Relaxed structures: R-3m Ca2Pt3O8(0001) on F-43m SiC(111)A

1 cell of Ca2Pt3O8(0001) on 4 of SiC(111)A, with [11-20] along [10-1]; the film is strained by −1.2% and −1.2% in the plane and +1.4% along its normal. The learned potential PET-MAD placed the film on the substrate, for up to three pairs of terminations. DFT then relaxed up to 6 Å on each side of the interface, with the rest of the substrate held and the rest of the film rigid, and the same atoms of each slab alone.

The interface (36 C, 10 Ca, 40 O, 15 Pt and 36 Si atoms), relaxed in r2SCAN+rVV10:
137
Lattice="6.1523 0 0 3.0762 5.3281 0 0 0 60.48" pbc="T T F"
Si 6.153 1.778 6.712
C 6.152 0.112 7.623
C 4.71 2.61 7.627
C 7.595 2.611 7.624
C 3.075 0.001 7.767
Si 3.076 3.552 7.976
Si 1.622 0.84 8.325
Si 4.528 0.838 8.325
Si 6.153 3.652 8.326
C 3.078 3.552 10.026
C 1.529 0.894 10.2
C 4.625 0.893 10.201
C 6.153 3.541 10.201
Si 3.077 1.789 10.765
Si 6.153 1.775 10.799
Si 4.603 4.433 10.765
Si 7.703 4.432 10.766
C 3.076 1.776 12.66
C 6.152 1.776 12.66
C 4.614 4.44 12.66
C 7.69 4.44 12.66
Si 0 0 13.288
Si 3.076 0 13.288
Si 1.538 2.664 13.288
Si 4.614 2.664 13.288
C 0 0 15.172
C 3.076 0 15.172
C 1.538 2.664 15.172
C 4.614 2.664 15.172
Si 1.538 0.888 15.8
Si 4.614 0.888 15.8
Si 3.076 3.552 15.8
Si 6.152 3.552 15.8
C 1.538 0.888 17.684
C 4.614 0.888 17.684
C 3.076 3.552 17.684
C 6.152 3.552 17.684
Si 3.076 1.776 18.312
Si 6.152 1.776 18.312
Si 4.614 4.44 18.312
Si 7.69 4.44 18.312
C 3.076 1.776 20.195
C 6.152 1.776 20.195
C 4.614 4.44 20.195
C 7.69 4.44 20.195
Si 0 0 20.823
Si 3.076 0 20.823
Si 1.538 2.664 20.823
Si 4.614 2.664 20.823
C 0 0 22.707
C 3.076 0 22.707
C 1.538 2.664 22.707
C 4.614 2.664 22.707
Si 4.609 0.889 23.337
Si 3.075 3.545 23.344
Si 6.165 3.56 23.308
Si 1.529 0.884 23.364
C 6.201 3.588 25.137
C 4.599 0.901 25.219
C 3.082 3.527 25.237
C 1.495 0.87 25.305
Si 6.091 1.853 25.833
Si 4.647 4.366 25.834
Si 3.06 1.753 25.88
Si 7.739 4.473 25.89
C 5.866 2.429 27.622
C 5.046 3.905 27.629
C 2.919 1.673 27.785
C 7.821 4.522 27.763
Si 7.615 2.781 28.257
Si 6.222 5.189 28.315
Si 4.264 2.63 28.692
Ca 6.376 0.402 29.245
O 7.448 2.263 29.819
O 3.543 3.735 29.997
O 5.848 5.1 29.976
O 4.879 1.859 30.171
Pt 2.003 3.404 31.257
Pt 5.108 3.58 31.344
Pt 3.484 1.046 31.429
O 8.219 5.132 32.171
O 5.162 5.297 32.43
O 6.671 3.097 32.458
O 4.315 2.338 32.681
Ca 6.454 1.085 33.511
Ca 6.54 4.641 34.218
O 1.724 0.31 35.323
O 5.136 0.316 35.319
O 6.515 2.683 35.321
O 3.432 2.879 35.451
Pt 1.895 1.991 36.438
Pt 4.97 1.99 36.437
Pt 3.432 4.655 36.437
O 6.508 1.103 37.423
O 3.429 1.294 37.553
O 4.802 3.665 37.553
O 8.217 3.676 37.554
Ca 6.508 4.654 38.7
Ca 3.431 2.878 39.35
O 3.439 0.907 40.497
O 5.136 3.868 40.495
O 7.876 3.862 40.499
O 6.508 1.103 40.627
Pt 1.894 0.214 41.613
Pt 4.971 0.215 41.614
Pt 6.508 2.879 41.613
O 6.508 4.655 42.599
O 1.726 1.889 42.729
O 5.141 1.9 42.73
O 3.429 4.846 42.729
Ca 3.432 2.878 43.877
Ca 6.507 1.102 44.526
O 2.059 2.092 45.671
O 4.8 2.086 45.675
O 3.439 4.459 45.673
O 6.508 4.655 45.803
Pt 3.432 1.103 46.789
Pt 4.971 3.767 46.79
Pt 8.046 3.767 46.789
O 3.432 2.879 47.775
O 2.065 0.124 47.907
O 4.802 0.113 47.905
O 6.505 3.07 47.905
Ca 6.507 1.101 49.067
Ca 6.508 4.651 49.675
O 1.739 0.298 50.861
O 5.121 0.297 50.859
O 6.507 2.699 50.862
O 3.43 2.873 50.953
Pt 1.898 1.988 51.96
Pt 4.965 1.988 51.96
Pt 3.43 4.644 51.96
O 6.508 1.098 52.97
O 3.432 1.3 53.043
O 4.789 3.658 53.046
O 8.219 3.662 53.043
Ca 6.504 4.649 53.785

The strained slab of R-3m Ca2Pt3O8(0001) alone (10 Ca, 40 O and 15 Pt atoms), relaxed in r2SCAN+rVV10:
65
Lattice="6.1523 0 0 3.0762 5.3281 0 0 0 38.4" pbc="T T F"
Ca 6.472 1.074 7.006
O 2.018 2.055 7.787
O 4.774 2.055 7.786
O 3.396 4.442 7.787
O 6.472 4.626 7.878
Pt 3.396 1.08 8.862
Pt 4.929 3.735 8.862
Pt 8.015 3.735 8.862
O 3.396 2.85 9.845
O 2.006 0.101 9.96
O 4.787 0.101 9.96
O 6.472 3.02 9.96
Ca 6.473 1.073 11.13
Ca 6.472 4.625 11.747
O 1.688 0.28 12.909
O 5.101 0.287 12.905
O 6.48 2.653 12.908
O 3.397 2.849 13.038
Pt 1.86 1.962 14.025
Pt 4.935 1.961 14.024
Pt 3.397 4.626 14.024
O 6.473 1.073 15.01
O 3.394 1.264 15.14
O 4.767 3.636 15.14
O 8.182 3.647 15.141
Ca 6.472 4.624 16.287
Ca 3.396 2.848 16.937
O 3.403 0.877 18.084
O 5.101 3.839 18.081
O 7.841 3.832 18.086
O 6.473 1.073 18.214
Pt 1.858 0.185 19.2
Pt 4.936 0.186 19.201
Pt 6.473 2.85 19.2
O 6.473 4.625 20.186
O 1.69 1.86 20.316
O 5.106 1.871 20.317
O 3.394 4.816 20.316
Ca 3.396 2.848 21.463
Ca 6.472 1.072 22.113
O 2.024 2.063 23.258
O 4.765 2.056 23.262
O 3.403 4.429 23.26
O 6.473 4.625 23.39
Pt 3.397 1.074 24.376
Pt 4.936 3.738 24.377
Pt 8.011 3.737 24.376
O 3.397 2.849 25.362
O 2.03 0.094 25.493
O 4.767 0.084 25.492
O 6.47 3.04 25.492
Ca 6.471 1.071 26.654
Ca 6.473 4.622 27.262
O 1.704 0.268 28.448
O 5.086 0.267 28.446
O 6.472 2.669 28.448
O 3.394 2.844 28.54
Pt 1.863 1.958 29.547
Pt 4.929 1.958 29.547
Pt 3.395 4.614 29.547
O 6.473 1.068 30.557
O 3.396 1.27 30.63
O 4.754 3.628 30.633
O 8.183 3.632 30.629
Ca 6.468 4.619 31.372
